Relaxed structures from a DFT study of these cases:
- an O vacancy with added H near the interface of amorphous HfO2 on amorphous InGaZnO4
- an O vacancy near the interface of amorphous HfO2 on amorphous InGaZnO4

They can include metastable forms and reference structures, such as a clean host or a free molecule. Learned potentials proposed many of the starting structures, and made any amorphous part.

A periodic cell (Ga20HHf40In20O159Zn20, charge +3), relaxed in HSE06:
260
Lattice="11 0 0 0 11 0 0 0 26.3517" pbc="T T T"
O 7.951 1.092 0.049
O 6.108 8.416 0.067
In 1.759 9.346 0.243
O 4.395 5.726 0.437
O 5.246 0.089 0.471
Ga 0.86 4.348 0.713
O 3.483 8.313 0.663
O 10.364 5.576 0.794
Zn 5.298 2.023 1.032
In 9.623 2.109 0.953
O 0.257 7.963 1.128
Zn 7.031 7.5 1.547
O 7.675 9.801 1.506
O 7.218 5.423 1.691
In 4.928 9.593 1.84
In 1.939 1.059 1.942
O 1.87 5.404 1.942
In 9.744 9.576 1.874
O 0.824 10.29 1.875
O 0.778 2.846 1.978
Zn 7.338 0.594 2.135
O 3.698 2.188 2.206
Ga 9.043 5.493 2.19
In 3.673 6.652 2.171
O 8.831 7.453 2.26
O 6.638 2.399 2.464
Ga 0.715 6.803 2.496
O 9.342 0.782 2.626
O 9.259 3.642 2.645
O 5.415 7.755 2.732
Zn 3.002 3.832 2.849
O 3.295 10.49 2.809
Zn 6.255 4.226 2.942
O 2.058 7.838 3.157
O 4.561 4.961 3.479
O 5.915 10.837 3.463
O 10.499 5.918 3.582
Ga 1.765 9.648 3.57
Zn 4.332 0.986 3.714
In 0.141 3.849 3.795
Zn 8.189 2.488 3.948
O 10.342 9.272 3.926
O 1.285 0.617 4.098
O 2.045 4.065 4.525
O 7.726 5.952 4.5
In 9.14 7.598 4.468
In 10.245 0.343 4.571
In 5.896 7.155 4.669
Ga 6.872 10.376 4.937
O 3.828 6.973 5.005
O 7.322 8.64 5.009
O 10.19 2.592 5.14
O 6.805 3.314 5.14
O 8.211 0.7 5.231
O 3.828 1.722 5.419
O 2.259 9.519 5.431
In 3.656 4.958 5.472
Ga 7.315 4.872 5.949
In 2.141 0.612 6.076
Zn 5.492 2.189 6.139
Ga 3.188 8.143 6.217
O 5.775 5.782 6.394
O 9.993 7.465 6.38
O 0.067 10.676 6.433
O 6.063 0.123 6.451
Zn 0.472 8.751 6.58
Ga 10.632 2.972 6.882
O 4.828 8.64 6.952
Ga 7.793 0.972 7.109
O 0.207 4.678 7.127
O 1.873 7.484 7.294
O 8.43 4.913 7.418
Ga 9.942 5.995 7.421
O 0.994 1.851 7.548
O 3.314 4.595 7.456
Ga 5.015 10.277 7.721
O 6.553 2.245 7.822
Zn 5.842 7.184 7.756
O 8.532 10.447 7.827
O 9.263 2.111 7.851
O 3.288 10.94 7.862
Zn 1.735 5.681 7.958
In 10.458 0.267 8.33
O 0.811 9.522 8.817
Zn 2.027 2.472 8.975
In 7.875 3.497 9.021
O 7.257 7.569 9.034
Ga 4.261 4.702 9.055
O 10.713 6.455 9.092
O 4.65 6.64 9.223
O 5.907 10.613 9.319
Ga 2.487 10.19 9.355
Zn 5.508 1.736 9.489
O 3.816 2.885 9.531
In 7.973 9.429 9.484
O 6.074 4.509 9.647
Ga 0.316 8.085 9.808
O 2.538 5.688 9.913
O 3.813 9.199 10.194
O 1.844 0.61 10.308
O 9.736 10.936 10.258
O 9.211 4.281 10.402
In 6.38 6.378 10.514
Ga 3.441 7.348 10.531
O 7.291 2.115 10.56
O 9.654 8.082 10.635
O 1.147 3.127 10.71
Ga 9.66 6.056 10.701
O 1.635 8.019 11.123
Ga 5.228 10.273 11.138
Ga 1.771 4.786 11.291
O 4.802 1.126 11.353
Zn 0.335 0.277 11.501
O 7.331 9.791 11.465
In 2.93 2.025 11.559
In 8.363 0.713 11.667
O 0.124 5.474 11.826
O 8.045 6.388 11.79
O 4.713 6.712 11.89
In 10.308 3.408 11.998
Zn 6.096 2.528 12.091
O 3.259 4.048 12.136
In 8.897 8.429 12.534
O 10.139 1.463 12.566
O 10.882 9.752 12.739
O 4.687 9.719 12.815
Ga 4.379 5.207 12.941
Ga 1.094 8.114 12.937
O 2.088 0.927 13.143
O 5.966 4.154 13.111
O 7.005 1.16 13.186
Zn 7.683 5.16 13.279
O 2.123 6.481 13.375
O 10.479 7.347 13.501
O 0.895 3.625 13.6
H 10.889 10.146 13.629
O 9.424 4.46 13.761
Zn 5.8 8.624 13.846
Zn 3.223 10.407 13.829
Hf 0.285 5.551 14.089
O 7.626 8.257 14.064
O 1.968 8.767 14.486
Hf 0.968 1.882 14.579
O 4.281 5.411 14.779
Hf 6.661 1.084 15.086
Hf 3.072 7.093 15.218
O 7.332 5.368 15.274
Zn 8.424 7.105 15.369
O 4.84 8.075 15.427
O 0.178 0.06 15.48
O 4.899 2.193 15.507
O 10.194 2.475 15.507
Hf 5.701 4.088 15.541
O 7.445 2.843 15.654
O 2.889 10.799 15.669
O 8.16 10.969 15.699
O 1.561 5.76 15.758
O 10.029 5.999 15.795
O 5.488 10.662 15.884
Hf 9.03 4.142 15.985
O 2.079 2.449 16.076
Hf 9.606 0.853 16.549
Hf 1.374 9.736 16.538
Hf 4.064 0.825 16.961
O 7.606 7.786 16.961
Hf 5.939 9.029 17.038
O 2.396 7.931 17.053
O 10.697 8.271 17.111
O 10.863 4.221 17.384
O 5.484 4.402 17.447
Hf 0.505 6.426 17.373
Hf 1.687 3.344 17.791
O 8.29 4.719 17.781
O 10.05 10.559 18.036
O 5.771 1.436 18.079
O 5.152 7.483 18.101
O 2.139 10.751 18.065
O 9.217 2.058 18.188
Hf 6.717 6.054 18.338
Hf 8.973 8.719 18.32
O 4.632 10.072 18.31
O 3.365 2.291 18.414
O 7.288 9.937 18.407
O 2.049 5.245 18.515
O 0.771 2.077 18.994
Hf 3.491 8.454 19.074
Hf 5.207 3.187 19.223
Hf 9.772 3.903 19.173
O 10.521 6.048 19.192
O 8.007 7.199 19.349
O 1.593 7.814 19.621
Hf 9.86 0.746 19.688
Hf 6.311 0.298 19.769
O 5.757 5.254 19.827
Hf 2.476 0.834 19.879
O 9.965 8.656 20.064
O 6.82 2.466 20.221
O 4.517 1.247 20.426
O 8.494 4.822 20.367
Hf 1.369 5.852 20.378
O 2.932 9.914 20.521
O 0.53 0.119 20.648
O 8.24 0.056 20.645
O 0.365 4.169 20.692
O 4.222 7.602 20.692
O 9.605 2.43 20.801
O 4.131 3.785 20.831
Hf 9.252 6.666 20.928
Hf 0.705 9.088 21.121
O 6.026 9.967 21.423
O 2.22 2.059 21.499
Hf 4.67 5.678 21.664
O 0.182 6.994 21.747
Hf 7.646 3.583 21.78
O 7.972 7.824 21.917
Hf 0.347 2.484 21.97
O 2.542 5.909 21.976
O 6.527 5.207 22.32
Hf 4.192 9.213 22.285
Hf 4.164 2.335 22.37
Hf 7.94 9.781 22.363
O 2.11 8.667 22.574
O 10.126 9.561 22.558
O 4.026 0.21 22.842
O 8.946 5.507 22.771
O 6.231 2.468 22.879
O 5.11 7.408 23.084
O 4.173 4.287 23.238
O 8.822 2.883 23.294
O 0.527 0.944 23.448
Hf 1.568 6.946 23.475
O 0.5 3.558 23.577
Hf 7.256 6.731 23.568
O 8.536 0.132 23.952
O 7.27 8.818 24.069
O 3.299 2.115 24.32
Hf 9.686 4.487 24.42
Hf 10.409 10.461 24.387
O 3.993 9.27 24.484
O 6.144 0.364 24.579
Hf 7.366 2.028 24.591
O 0.108 6.077 24.589
O 2.987 6.341 24.699
Hf 4.158 0.244 24.888
O 5.911 5.881 24.901
O 0.651 8.669 24.89
Hf 1.235 2.055 25.032
Hf 3.994 4.362 25.209
O 8.557 6.388 25.162
Hf 4.609 7.441 25.336
O 8.187 3.687 25.565
O 5.557 3.102 25.783
Hf 7.293 10.057 25.781
O 10.867 0.755 25.944
O 10.725 3.286 25.926
Hf 10.188 7.328 25.869
O 9.324 9.28 25.878
O 2.248 3.705 26.009
O 2.425 0.405 26.12
Zn 6.776 4.805 26.28

A periodic cell (Ga20HHf40In20O159Zn20, charge +2, net moment 1 μB), relaxed in HSE06:
260
Lattice="11 0 0 0 11 0 0 0 26.3517" pbc="T T T"
O 7.928 1.055 0.058
O 6.074 8.428 0.088
In 1.718 9.348 0.239
O 4.354 5.74 0.434
O 5.185 0.126 0.523
Ga 0.871 4.346 0.73
O 3.437 8.312 0.675
In 9.588 2.131 0.914
O 10.402 5.62 0.853
Zn 5.24 2.055 1.037
O 0.204 7.989 1.131
O 7.677 9.79 1.515
Zn 6.987 7.509 1.573
O 7.203 5.444 1.651
In 4.857 9.594 1.839
In 1.918 1.066 1.939
In 9.722 9.563 1.881
O 0.777 10.31 1.881
O 0.767 2.851 1.991
O 1.84 5.381 2.015
Zn 7.285 0.606 2.078
O 3.664 2.202 2.247
Ga 9.02 5.525 2.194
In 3.62 6.643 2.167
O 8.783 7.457 2.321
O 6.611 2.442 2.427
Ga 0.661 6.805 2.489
O 9.25 3.689 2.613
O 9.269 0.887 2.658
O 5.348 7.761 2.754
Zn 6.186 4.264 2.853
O 3.246 10.483 2.856
Zn 3.003 3.835 2.954
O 2.009 7.845 3.149
O 5.89 10.859 3.437
O 4.546 4.987 3.516
O 10.466 5.947 3.627
Ga 1.687 9.647 3.584
Zn 4.295 0.981 3.731
Zn 8.172 2.497 3.844
In 0.133 3.889 3.768
O 10.284 9.317 3.943
O 1.254 0.64 4.099
O 7.627 5.98 4.526
In 9.082 7.621 4.506
In 10.221 0.402 4.58
O 2.019 4.039 4.627
In 5.773 7.122 4.684
Ga 6.853 10.369 4.897
O 7.231 8.618 5.014
O 10.223 2.673 5.148
O 6.861 3.228 5.148
O 3.701 6.89 5.086
O 8.211 0.648 5.243
O 3.801 1.753 5.433
O 2.089 9.489 5.458
In 3.607 4.883 5.631
Ga 7.259 4.829 5.909
In 2.057 0.679 6.077
Zn 5.498 2.164 6.117
Ga 3.045 8.122 6.227
O 6.054 0.123 6.412
O 5.621 5.585 6.374
O 9.94 7.564 6.427
O 0.003 10.841 6.499
Zn 0.385 8.883 6.693
Ga 10.671 3.113 6.875
O 4.749 8.601 6.854
Ga 7.823 1.028 7.071
O 0.131 4.825 7.327
O 8.355 4.972 7.383
O 1.819 7.54 7.447
Ga 9.811 6.131 7.517
O 1.056 2.025 7.573
Ga 4.918 10.265 7.579
O 9.248 2.231 7.724
O 3.204 4.493 7.696
Zn 5.666 7.075 7.67
O 3.194 10.889 7.746
O 6.537 2.253 7.813
O 8.543 10.703 8.116
Zn 1.707 5.755 8.153
In 10.488 0.512 8.448
O 7.263 7.427 8.657
Zn 2.236 2.812 8.826
O 0.661 9.654 8.812
In 7.862 3.514 8.899
O 4.633 6.558 9.247
O 10.436 6.658 9.246
O 5.764 10.582 9.19
Ga 4.296 4.68 9.303
In 7.659 9.319 9.28
Ga 2.409 10.155 9.255
Zn 5.633 1.59 9.541
O 4.032 2.812 9.614
Ga 0.023 8.326 9.913
O 6.182 4.577 9.994
O 3.686 9.027 9.974
O 2.535 5.601 10.123
O 9.317 4.006 10.249
O 2.094 0.499 10.402
O 10.22 1.067 10.431
O 7.322 2.147 10.549
In 6.425 6.7 10.499
Ga 3.306 7.278 10.544
O 9.393 8.955 10.47
O 1.484 3.18 10.716
Ga 9.713 5.715 10.698
O 1.463 7.998 11.046
Ga 5.019 9.923 10.996
O 6.585 8.862 11.081
O 4.906 0.843 11.381
In 3.114 1.999 11.536
O 8.248 6.422 11.491
Zn 0.63 0.197 11.65
In 10.602 2.987 11.568
In 8.448 0.73 11.666
Zn 6.729 3.532 11.709
Ga 1.893 4.843 11.747
O 0.019 5.168 11.856
O 4.671 6.777 11.921
H 5.619 0.965 12.108
O 3.514 3.974 12.226
In 8.786 8.33 12.372
O 10.916 9.68 12.591
O 4.402 9.581 12.707
Ga 0.997 8.1 12.882
O 6.794 1.079 12.998
O 10.184 1.473 12.97
Ga 4.556 5.245 12.967
O 2.075 0.98 13.11
O 6.259 4.5 13.24
O 2.031 6.312 13.174
O 10.395 7.27 13.347
Zn 5.587 8.321 13.454
O 0.901 3.648 13.592
O 7.378 7.804 13.747
Zn 3.069 10.338 13.797
Zn 9.946 10.625 13.923
O 9.219 4.611 14.028
Zn 7.774 5.938 13.998
Hf 0.062 5.499 14.107
O 1.959 8.639 14.391
Hf 0.934 1.934 14.573
O 4.295 5.397 14.784
Hf 6.76 1.032 14.935
Hf 3.017 7.04 15.157
O 8.48 10.977 15.153
O 4.958 2.138 15.324
O 4.781 8.07 15.252
O 0.272 10.986 15.335
Hf 5.734 4.056 15.512
O 7.462 2.788 15.559
O 2.955 10.758 15.647
O 10.241 2.39 15.705
O 1.583 5.681 15.685
O 7.209 5.385 15.881
O 10.117 5.883 15.964
O 5.663 10.692 15.988
O 2.186 2.348 16.078
Hf 9.044 4.102 16.108
Hf 9.721 0.626 16.658
Hf 1.465 9.78 16.672
Hf 4.104 0.983 16.783
Hf 5.874 8.801 16.807
O 2.436 7.903 16.999
O 7.552 7.857 16.983
O 10.833 8.259 17.03
Hf 0.576 6.365 17.318
O 5.38 4.24 17.419
O 10.902 4.133 17.545
Hf 1.775 3.346 17.772
O 5.056 7.286 17.897
O 0.128 10.803 17.858
O 8.311 4.422 17.976
O 8.61 10.304 17.961
O 5.73 1.335 18.114
Hf 6.781 5.934 18.084
O 2.804 10.556 18.105
O 9.3 1.786 18.249
Hf 9.168 8.404 18.171
O 3.443 2.292 18.387
O 2.081 5.247 18.518
O 5.372 9.71 18.656
O 0.982 2.134 19.062
Hf 3.664 8.441 19.072
Hf 5.254 3.172 19.208
Hf 9.826 3.534 19.22
O 10.56 6.285 19.169
O 8.075 7.032 19.28
Hf 9.849 0.245 19.61
O 5.869 5.187 19.721
O 1.734 7.835 19.66
Hf 6.195 0.237 19.831
Hf 2.548 0.816 19.831
O 10.085 9.065 19.874
O 6.842 2.421 20.235
Hf 1.322 5.842 20.331
O 4.538 1.23 20.484
O 8.691 4.6 20.49
O 0.673 0.092 20.646
O 3.048 9.892 20.586
O 8.099 10.879 20.595
O 9.746 2.016 20.736
O 0.324 4.133 20.707
O 4.324 7.553 20.685
O 4.184 3.784 20.825
Hf 9.227 6.494 20.925
Hf 0.828 9.083 21.078
O 2.293 2.035 21.495
Hf 4.673 5.665 21.588
O 5.99 9.947 21.57
O 0.135 7.026 21.689
Hf 7.523 3.555 21.771
Hf 0.388 2.31 21.869
O 2.522 5.906 21.925
O 8 7.782 21.864
O 6.511 5.224 22.288
Hf 4.199 9.221 22.334
Hf 7.942 9.732 22.344
Hf 4.136 2.337 22.401
O 10.119 9.579 22.521
O 2.116 8.637 22.61
O 8.917 5.543 22.825
O 4.001 0.221 22.902
O 6.179 2.425 22.927
O 5.102 7.408 23.128
O 8.755 2.866 23.223
O 4.154 4.3 23.229
O 0.592 0.865 23.44
Hf 1.557 6.906 23.438
O 0.424 3.437 23.529
Hf 7.247 6.732 23.576
O 8.524 0.118 23.949
O 7.304 8.768 24.082
Hf 9.699 4.411 24.349
Hf 10.414 10.434 24.349
O 3.294 2.139 24.363
O 3.972 9.276 24.536
O 6.134 0.312 24.62
Hf 7.37 1.96 24.568
O 0.089 6.033 24.558
O 2.963 6.339 24.688
Hf 4.14 0.248 24.927
O 5.903 5.859 24.906
O 0.63 8.646 24.883
Hf 1.206 2.071 25.006
Hf 3.995 4.354 25.2
O 8.527 6.368 25.214
Hf 4.586 7.427 25.334
O 8.228 3.607 25.553
O 5.555 3.113 25.794
Hf 10.18 7.295 25.844
Hf 7.31 10.015 25.78
O 10.816 0.788 25.904
O 10.735 3.325 25.937
O 9.323 9.261 25.871
O 2.239 3.718 26.007
O 2.387 0.401 26.144
Zn 6.84 4.784 26.229

A periodic cell (Ga20HHf40In20O159Zn20, charge +1), relaxed in HSE06:
260
Lattice="11 0 0 0 11 0 0 0 26.3517" pbc="T T T"
O 7.893 1.095 0.055
O 6.038 8.432 0.109
In 1.698 9.337 0.241
O 4.329 5.737 0.428
O 5.184 0.102 0.484
Ga 0.823 4.324 0.721
O 3.414 8.3 0.664
In 9.591 2.09 0.931
O 10.371 5.609 0.875
Zn 5.223 2.034 1.013
O 0.179 7.978 1.13
O 7.669 9.796 1.505
Zn 6.963 7.483 1.569
O 7.178 5.419 1.651
In 4.848 9.57 1.814
In 1.897 1.035 1.93
In 9.699 9.53 1.891
O 0.75 10.292 1.879
O 0.726 2.814 1.979
O 1.82 5.353 1.988
Zn 7.268 0.601 2.068
O 3.642 2.163 2.225
Ga 8.986 5.501 2.219
In 3.607 6.623 2.178
O 8.76 7.439 2.316
O 6.584 2.413 2.414
Ga 0.637 6.768 2.466
O 9.226 3.664 2.64
O 9.253 0.862 2.678
O 5.336 7.74 2.763
O 3.229 10.447 2.835
Zn 2.969 3.804 2.905
Zn 6.182 4.228 2.865
O 1.983 7.815 3.124
O 5.875 10.829 3.413
O 4.52 4.927 3.481
O 10.456 5.921 3.631
Ga 1.673 9.612 3.581
Zn 4.272 0.944 3.717
In 0.108 3.849 3.787
Zn 8.153 2.447 3.854
O 10.279 9.275 3.946
O 1.248 0.58 4.111
O 7.647 5.938 4.502
In 9.092 7.575 4.52
In 10.216 0.355 4.603
O 2.005 3.998 4.587
In 5.776 7.116 4.703
Ga 6.854 10.337 4.86
O 3.679 6.833 5.015
O 7.252 8.592 4.995
O 6.82 3.2 5.118
O 8.205 0.612 5.248
O 10.229 2.608 5.172
O 3.78 1.689 5.425
O 2.09 9.417 5.454
In 3.626 4.826 5.574
Ga 7.274 4.786 5.889
In 2.058 0.594 6.092
Zn 5.478 2.101 6.116
Ga 3.028 8.023 6.201
O 5.651 5.583 6.316
O 6.033 0.052 6.367
O 9.936 7.477 6.451
O 10.994 10.745 6.508
Zn 0.386 8.798 6.705
O 4.759 8.477 6.798
Ga 10.661 3.019 6.915
Ga 7.812 0.933 7.093
O 0.138 4.732 7.33
O 8.371 4.856 7.365
O 1.818 7.445 7.444
Ga 9.812 6.031 7.538
Ga 4.946 10.139 7.534
O 1.035 1.903 7.603
O 3.298 4.507 7.61
Zn 5.632 6.966 7.707
O 3.226 10.78 7.739
O 9.242 2.137 7.768
O 6.522 2.157 7.787
Zn 1.746 5.615 8.115
O 8.542 10.574 8.094
In 10.451 0.396 8.473
O 7.278 7.252 8.668
O 0.7 9.587 8.834
In 7.803 3.442 8.932
Zn 2.166 2.339 9.045
O 5.851 10.365 9.101
Ga 4.278 4.549 9.257
O 4.601 6.475 9.278
O 10.445 6.546 9.264
In 7.665 9.154 9.261
Ga 2.46 10.051 9.263
Zn 5.657 1.403 9.503
O 4.003 2.683 9.553
O 6.14 4.468 9.93
Ga 0.087 8.209 9.9
O 3.707 8.948 10.024
O 2.527 5.453 10.147
O 2.14 0.5 10.312
O 9.224 4.029 10.312
O 7.376 1.951 10.441
O 9.441 8.801 10.405
O 10.153 0.98 10.482
In 6.428 6.539 10.498
Ga 3.283 7.175 10.544
O 1.424 2.931 10.815
Ga 9.721 5.721 10.777
O 1.5 7.904 11.055
O 6.576 8.694 11.119
Ga 5.045 9.852 11.066
O 5.065 0.692 11.259
In 3.387 1.818 11.543
In 10.443 2.896 11.525
Zn 0.697 0.274 11.579
In 8.283 0.367 11.574
O 8.246 6.409 11.642
Ga 1.88 4.529 11.685
Zn 6.723 3.014 11.912
O 0.071 5.117 11.859
O 4.695 6.726 11.942
O 3.621 3.872 12.108
In 8.799 8.518 12.393
O 0.151 9.776 12.601
O 4.375 9.475 12.768
Ga 4.59 5.154 12.876
Ga 1.065 8.187 12.936
O 7.394 1.571 13.094
O 10.763 1.552 13.068
O 6.284 4.417 13.149
O 2.567 0.968 13.254
O 10.407 7.331 13.266
O 2.05 6.57 13.376
Zn 5.514 8.132 13.415
O 1.334 3.871 13.543
Zn 7.92 5.616 13.553
O 7.394 7.664 13.861
O 9.457 4.493 13.996
Zn 10.265 10.76 13.955
Hf 0.202 5.57 14.074
Zn 3.29 10.29 14.09
Hf 1.356 2.092 14.414
O 1.865 8.774 14.644
O 4.293 5.475 14.685
H 7.578 7.825 14.814
Hf 7.167 1.119 14.959
Hf 2.972 7.078 15.222
O 8.826 10.965 15.235
O 5.457 2.329 15.274
O 4.758 8.11 15.262
O 0.555 0.266 15.449
Hf 5.684 4.298 15.498
O 7.361 5.271 15.577
O 1.661 5.614 15.818
O 5.863 10.82 15.797
O 8.303 2.445 15.88
O 2.739 2.503 15.883
O 0.02 2.764 15.888
O 10.231 6.046 15.871
O 3.204 10.672 16
Hf 9.176 4.33 16.146
Hf 9.915 1.162 16.538
Hf 4.328 1.215 16.625
O 7.565 8.259 16.684
Hf 1.313 9.733 16.673
Hf 5.77 9.005 16.782
O 2.412 7.862 17.09
O 10.803 8.274 17.108
O 5.399 4.378 17.419
Hf 0.586 6.418 17.412
Hf 1.683 3.345 17.477
O 10.834 4.342 17.617
O 10.404 10.616 17.761
O 8.266 4.652 17.927
O 5.138 7.401 17.936
O 5.771 1.485 18.05
Hf 9.023 8.805 18.071
O 9.305 1.977 18.283
O 3.402 2.3 18.287
Hf 6.684 6.04 18.286
O 2.198 10.304 18.329
O 2.056 5.144 18.543
O 5.022 9.938 18.507
O 7.908 10.433 18.541
O 0.968 1.993 18.674
Hf 3.494 8.517 19.042
O 8.083 7.257 19.117
Hf 5.152 3.194 19.201
Hf 9.769 3.787 19.275
O 10.55 6.146 19.281
Hf 9.63 0.427 19.63
Hf 6.268 0.255 19.748
Hf 2.479 0.85 19.721
O 1.621 7.784 19.664
O 5.8 5.267 19.807
O 9.946 8.994 19.93
O 6.788 2.512 20.184
O 4.501 1.286 20.377
Hf 1.329 5.777 20.358
O 8.556 4.812 20.481
O 0.48 0.179 20.604
O 2.951 9.929 20.601
O 9.654 2.215 20.724
O 0.347 4.062 20.715
O 4.211 7.593 20.657
O 4.103 3.828 20.82
O 8.069 0.173 20.909
Hf 9.22 6.708 20.864
Hf 0.735 9.128 21.031
O 2.212 2.012 21.41
O 5.946 9.927 21.426
Hf 7.499 3.579 21.745
Hf 4.61 5.721 21.652
O 0.11 7.046 21.717
O 7.88 7.829 21.839
Hf 0.314 2.268 21.88
O 2.486 5.931 21.979
Hf 4.083 2.338 22.34
O 6.462 5.214 22.324
Hf 4.143 9.235 22.261
Hf 7.866 9.777 22.376
O 2.041 8.694 22.585
O 10.043 9.553 22.553
O 4.008 0.234 22.847
O 8.912 5.616 22.815
O 6.137 2.451 22.888
O 5.04 7.402 23.083
O 8.726 2.874 23.196
O 4.101 4.295 23.233
O 0.552 0.835 23.445
Hf 1.499 6.973 23.444
O 0.387 3.411 23.528
Hf 7.227 6.733 23.556
O 8.489 0.118 24.002
O 7.216 8.78 24.095
O 3.222 2.112 24.306
Hf 9.659 4.433 24.314
Hf 10.375 10.41 24.362
Hf 7.33 1.987 24.542
O 3.941 9.284 24.496
O 6.102 0.332 24.585
O 0.064 6.032 24.575
O 2.921 6.37 24.694
Hf 4.109 0.251 24.881
O 5.866 5.894 24.895
O 0.601 8.636 24.89
Hf 1.167 2.061 24.997
Hf 3.943 4.371 25.198
O 8.486 6.382 25.219
Hf 4.552 7.446 25.314
O 8.154 3.658 25.481
O 5.496 3.115 25.776
Hf 7.269 10.037 25.781
O 10.797 0.771 25.92
O 10.673 3.32 25.929
Hf 10.141 7.282 25.855
O 9.284 9.244 25.867
O 2.199 3.699 25.999
O 2.372 0.385 26.134
Zn 6.785 4.804 26.22
